Relaxed structures: KNa2AsI6

One point defect at a time was put into KNa2AsI6: K-on-Na antisite (site 2 of 2); K vacancy. The perfect cell has 40 atoms. Its lattice was held, and the atoms relaxed.

KNa2AsI6 (R3), relaxed in r2SCAN+D3(BJ):
{"group": "R3", "cell": {"a": 7.873, "c": 21.572}, "sites": [["As", "3a", 0, 0, 0.4749], ["I", "9b", 0.0052, 0.3092, 0.552], ["I", "9b", 0.0279, 0.6336, 0.0626], ["K", "3a", 0, 0, 0.9901], ["Na", "3a", 0, 0, 0.2875], ["Na", "3a", 0, 0, 0.8072]]}

A neutral K-on-Na antisite (site 2 of 2) in KNa2AsI6 (R3), 40-atom cell, relaxed in r2SCAN:
{"group": "R3", "cell": {"a": 15.937, "c": 21.802}, "sites": [["As", "3a", 0, 0, 0.4783], ["As", "9b", 0.0017, 0.5085, 0.4743], ["I", "9b", 0.0051, 0.834, 0.8784], ["I", "9b", 0.0226, 0.3358, 0.8878], ["I", "9b", 0.0296, 0.6771, 0.7277], ["I", "9b", 0.0377, 0.1854, 0.7262], ["I", "9b", 0.1422, 0.6759, 0.8887], ["I", "9b", 0.1508, 0.0105, 0.4005], ["I", "9b", 0.1541, 0.1496, 0.5528], ["I", "9b", 0.161, 0.4748, 0.7352], ["K", "3a", 0, 0, 0.2797], ["K", "3a", 0, 0, 0.9843], ["K", "9b", 0.1663, 0.3388, 0.3262], ["Na", "3a", 0, 0, 0.7993], ["Na", "9b", 0.1617, 0.335, 0.1408], ["Na", "9b", 0.166, 0.3349, 0.6192]]}

A neutral K-on-Na antisite (site 2 of 2) in KNa2AsI6 (R3), 40-atom cell, relaxed in PBEsol:
{"group": "R3", "cell": {"a": 15.829, "c": 21.376}, "sites": [["As", "3a", 0, 0, 0.4775], ["As", "9b", 0.0021, 0.5085, 0.475], ["I", "9b", 0.0066, 0.8359, 0.8784], ["I", "9b", 0.0252, 0.3367, 0.8888], ["I", "9b", 0.032, 0.6768, 0.7265], ["I", "9b", 0.0401, 0.1859, 0.7247], ["I", "9b", 0.1386, 0.6769, 0.8914], ["I", "9b", 0.1505, 0.0136, 0.398], ["I", "9b", 0.1537, 0.1476, 0.5532], ["I", "9b", 0.1597, 0.4735, 0.735], ["K", "3a", 0, 0, 0.2739], ["K", "3a", 0, 0, 0.9863], ["K", "9b", 0.1669, 0.339, 0.33], ["Na", "3a", 0, 0, 0.7984], ["Na", "9b", 0.1619, 0.3352, 0.1411], ["Na", "9b", 0.1667, 0.335, 0.6174]]}

A neutral K-on-Na antisite (site 2 of 2) in KNa2AsI6 (R3), 40-atom cell, relaxed in r2SCAN+D3(BJ):
{"group": "R3", "cell": {"a": 15.747, "c": 21.572}, "sites": [["As", "3a", 0, 0, 0.4783], ["As", "9b", 0.0022, 0.5086, 0.474], ["I", "9b", 0.004, 0.8329, 0.8788], ["I", "9b", 0.0213, 0.3347, 0.8879], ["I", "9b", 0.0285, 0.6752, 0.7268], ["I", "9b", 0.0365, 0.1827, 0.7256], ["I", "9b", 0.1434, 0.6762, 0.8891], ["I", "9b", 0.1528, 0.0111, 0.4], ["I", "9b", 0.1545, 0.151, 0.5532], ["I", "9b", 0.1594, 0.4751, 0.7339], ["K", "3a", 0, 0, 0.2806], ["K", "3a", 0, 0, 0.9843], ["K", "9b", 0.166, 0.3387, 0.3258], ["Na", "3a", 0, 0, 0.8009], ["Na", "9b", 0.1618, 0.3346, 0.1413], ["Na", "9b", 0.166, 0.3348, 0.6204]]}

A neutral K vacancy in KNa2AsI6 (R3), 40-atom cell, spin-polarized, relaxed in r2SCAN:
{"group": "R3", "cell": {"a": 15.937, "c": 21.802}, "sites": [["As", "3a", 0, 0, 0.4747], ["As", "9b", 0.1657, 0.829, 0.8075], ["I", "9b", 0.0151, 0.3371, 0.8817], ["I", "9b", 0.0239, 0.6808, 0.7329], ["I", "9b", 0.0264, 0.8419, 0.8907], ["I", "9b", 0.0361, 0.184, 0.7307], ["I", "9b", 0.1505, 0.0142, 0.3953], ["I", "9b", 0.1538, 0.1518, 0.5497], ["I", "9b", 0.1601, 0.6759, 0.8859], ["I", "9b", 0.1698, 0.4782, 0.7304], ["K", "9b", 0.165, 0.3379, 0.3221], ["Na", "3a", 0, 0, 0.2853], ["Na", "3a", 0, 0, 0.8175], ["Na", "9b", 0.0049, 0.4986, 0.8016], ["Na", "9b", 0.1697, 0.8283, 0.6196]]}

A neutral K vacancy in KNa2AsI6 (R3), 40-atom cell, spin-polarized, relaxed in PBEsol:
{"group": "R3", "cell": {"a": 15.829, "c": 21.376}, "sites": [["As", "3a", 0, 0, 0.4742], ["As", "9b", 0.164, 0.8275, 0.8087], ["I", "9b", 0.0181, 0.3384, 0.8823], ["I", "9b", 0.0242, 0.679, 0.7319], ["I", "9b", 0.0279, 0.842, 0.8918], ["I", "9b", 0.0401, 0.1841, 0.7294], ["I", "9b", 0.1502, 0.0157, 0.3935], ["I", "9b", 0.1534, 0.1505, 0.5491], ["I", "9b", 0.1568, 0.6757, 0.8877], ["I", "9b", 0.1723, 0.4794, 0.7302], ["K", "9b", 0.1651, 0.3401, 0.3249], ["Na", "3a", 0, 0, 0.2824], ["Na", "3a", 0, 0, 0.8182], ["Na", "9b", 0.0057, 0.4975, 0.8008], ["Na", "9b", 0.1699, 0.8286, 0.6187]]}

A neutral K vacancy in KNa2AsI6 (R3), 40-atom cell, spin-polarized, relaxed in r2SCAN+D3(BJ):
{"group": "R3", "cell": {"a": 15.747, "c": 21.572}, "sites": [["As", "3a", 0, 0, 0.4745], ["As", "9b", 0.1658, 0.829, 0.8077], ["I", "9b", 0.0133, 0.336, 0.8815], ["I", "9b", 0.022, 0.679, 0.7326], ["I", "9b", 0.0274, 0.843, 0.8923], ["I", "9b", 0.0353, 0.1821, 0.73], ["I", "9b", 0.1525, 0.0152, 0.3943], ["I", "9b", 0.1541, 0.1535, 0.5497], ["I", "9b", 0.161, 0.6757, 0.8865], ["I", "9b", 0.1717, 0.4814, 0.7294], ["K", "9b", 0.165, 0.3384, 0.3215], ["Na", "3a", 0, 0, 0.2864], ["Na", "3a", 0, 0, 0.8177], ["Na", "9b", 0.0057, 0.4987, 0.8016], ["Na", "9b", 0.1694, 0.8278, 0.6205]]}
